Relaxed structures from a DFT study of Si3Ge (P-4m2) with Te on 2.08% of the Ge sites (2.5×10²⁰ cm⁻³); ordered alloy, periodic array of neutral dopants, at the undoped r2SCAN lattice

They can include metastable forms, forms that only their symmetry keeps from distorting, and reference structures, such as a clean host or a free molecule. Many lattices were held, and may come from another functional.

A doped cell (47 Ge, 144 Si and 1 Te atoms), relaxed in r2SCAN on the undoped crystal's lattice:
192
Lattice="15.5421 0 0 0 15.5421 0 0 0 16.4779" pbc="T T T"
Te 0 0 0
Ge 3.924 0 0.027
Ge 7.771 0 0.007
Ge 11.618 0 0.027
Ge 3.893 3.893 0
Ge 7.771 3.886 0.001
Ge 11.649 3.893 0
Ge 3.886 7.771 -0.001
Ge 7.771 7.771 0
Ge 11.656 7.771 -0.001
Ge 3.893 11.649 0
Ge 11.649 11.649 0
Ge 7.771 11.656 0.001
Si 7.771 1.946 1.406
Si 3.896 1.955 1.408
Si 11.647 1.955 1.408
Si 0 5.838 1.411
Si 3.888 5.832 1.406
Si 7.771 5.828 1.404
Si 11.654 5.832 1.406
Si 0 9.704 1.411
Si 3.888 9.71 1.406
Si 7.771 9.714 1.404
Si 11.654 9.71 1.406
Si 3.896 13.587 1.408
Si 7.771 13.596 1.406
Si 11.647 13.587 1.408
Si 0 2.157 1.567
Si 0 13.385 1.567
Si 1.947 5.83 2.745
Si 5.829 5.828 2.747
Si 9.713 5.828 2.747
Si 13.596 5.83 2.745
Si 1.947 9.712 2.745
Si 5.829 9.714 2.747
Si 9.713 9.714 2.747
Si 13.596 9.712 2.745
Si 5.833 1.946 2.754
Si 9.709 1.946 2.754
Si 1.984 1.952 2.787
Si 13.558 1.952 2.787
Si 1.984 13.59 2.787
Si 5.833 13.596 2.754
Si 9.709 13.596 2.754
Si 13.558 13.59 2.787
Si 1.95 0 4.107
Si 5.828 0 4.09
Si 9.714 0 4.09
Si 13.592 0 4.107
Si 1.949 3.903 4.107
Si 5.829 3.889 4.094
Si 9.713 3.889 4.094
Si 13.593 3.903 4.107
Si 1.948 7.771 4.09
Si 5.827 7.771 4.087
Si 9.715 7.771 4.087
Si 13.594 7.771 4.09
Si 1.949 11.639 4.107
Si 13.593 11.639 4.107
Si 5.829 11.653 4.094
Si 9.713 11.653 4.094
Ge 0 0 5.5
Ge 3.896 0 5.506
Ge 7.771 0 5.492
Ge 11.646 0 5.506
Ge 0 3.888 5.5
Ge 3.894 3.892 5.508
Ge 7.771 3.888 5.497
Ge 11.649 3.892 5.508
Ge 0 7.771 5.484
Ge 3.89 7.771 5.494
Ge 7.771 7.771 5.483
Ge 11.652 7.771 5.494
Ge 3.894 11.65 5.508
Ge 11.649 11.65 5.508
Ge 0 11.654 5.5
Ge 7.771 11.654 5.497
Si 0 1.945 6.901
Si 3.89 1.945 6.904
Si 7.771 1.942 6.895
Si 11.653 1.945 6.904
Si 0 5.834 6.897
Si 3.891 5.835 6.905
Si 7.771 5.835 6.892
Si 11.651 5.835 6.905
Si 0 9.708 6.897
Si 3.891 9.707 6.905
Si 7.771 9.707 6.892
Si 11.651 9.707 6.905
Si 0 13.597 6.901
Si 3.89 13.597 6.904
Si 7.771 13.6 6.895
Si 11.653 13.597 6.904
Si 1.944 1.944 8.239
Si 5.833 1.943 8.241
Si 9.709 1.943 8.241
Si 13.598 1.944 8.239
Si 1.943 5.833 8.237
Si 5.835 5.835 8.239
Si 9.707 5.835 8.239
Si 13.599 5.833 8.237
Si 1.943 9.709 8.237
Si 5.835 9.707 8.239
Si 9.707 9.707 8.239
Si 13.599 9.709 8.237
Si 1.944 13.598 8.239
Si 5.833 13.599 8.241
Si 9.709 13.599 8.241
Si 13.598 13.598 8.239
Si 1.945 0 9.577
Si 5.834 0 9.581
Si 9.708 0 9.581
Si 13.597 0 9.577
Si 1.945 3.89 9.574
Si 5.835 3.891 9.573
Si 9.707 3.891 9.573
Si 13.597 3.89 9.574
Si 1.942 7.771 9.583
Si 5.835 7.771 9.586
Si 9.707 7.771 9.586
Si 13.6 7.771 9.583
Si 1.945 11.653 9.574
Si 5.835 11.651 9.573
Si 9.707 11.651 9.573
Si 13.597 11.653 9.574
Ge 0 0 10.978
Ge 3.888 0 10.978
Ge 7.771 0 10.994
Ge 11.654 0 10.978
Ge 0 3.896 10.972
Ge 3.892 3.894 10.97
Ge 7.771 3.89 10.983
Ge 11.65 3.894 10.97
Ge 0 7.771 10.986
Ge 3.888 7.771 10.98
Ge 7.771 7.771 10.994
Ge 11.654 7.771 10.98
Ge 0 11.646 10.972
Ge 3.892 11.649 10.97
Ge 11.65 11.649 10.97
Ge 7.771 11.652 10.983
Si 0 1.95 12.371
Si 3.903 1.949 12.371
Si 7.771 1.948 12.388
Si 11.639 1.949 12.371
Si 0 5.828 12.388
Si 3.889 5.829 12.384
Si 7.771 5.827 12.391
Si 11.653 5.829 12.384
Si 0 9.714 12.388
Si 3.889 9.713 12.384
Si 7.771 9.715 12.391
Si 11.653 9.713 12.384
Si 0 13.592 12.371
Si 3.903 13.593 12.371
Si 7.771 13.594 12.388
Si 11.639 13.593 12.371
Si 5.83 1.947 13.733
Si 9.712 1.947 13.733
Si 1.952 1.984 13.691
Si 13.59 1.984 13.691
Si 1.946 5.833 13.724
Si 5.828 5.829 13.731
Si 9.714 5.829 13.731
Si 13.596 5.833 13.724
Si 1.946 9.709 13.724
Si 5.828 9.713 13.731
Si 9.714 9.713 13.731
Si 13.596 9.709 13.724
Si 1.952 13.558 13.691
Si 5.83 13.596 13.733
Si 9.712 13.596 13.733
Si 13.59 13.558 13.691
Si 2.157 0 14.911
Si 13.385 0 14.911
Si 5.838 0 15.067
Si 9.704 0 15.067
Si 1.955 3.896 15.069
Si 5.832 3.888 15.072
Si 9.71 3.888 15.072
Si 13.587 3.896 15.069
Si 1.946 7.771 15.071
Si 5.828 7.771 15.074
Si 9.714 7.771 15.074
Si 13.596 7.771 15.071
Si 1.955 11.647 15.069
Si 13.587 11.647 15.069
Si 5.832 11.654 15.072
Si 9.71 11.654 15.072
Ge 0 3.924 16.451
Ge 0 7.771 16.471
Ge 0 11.618 16.451
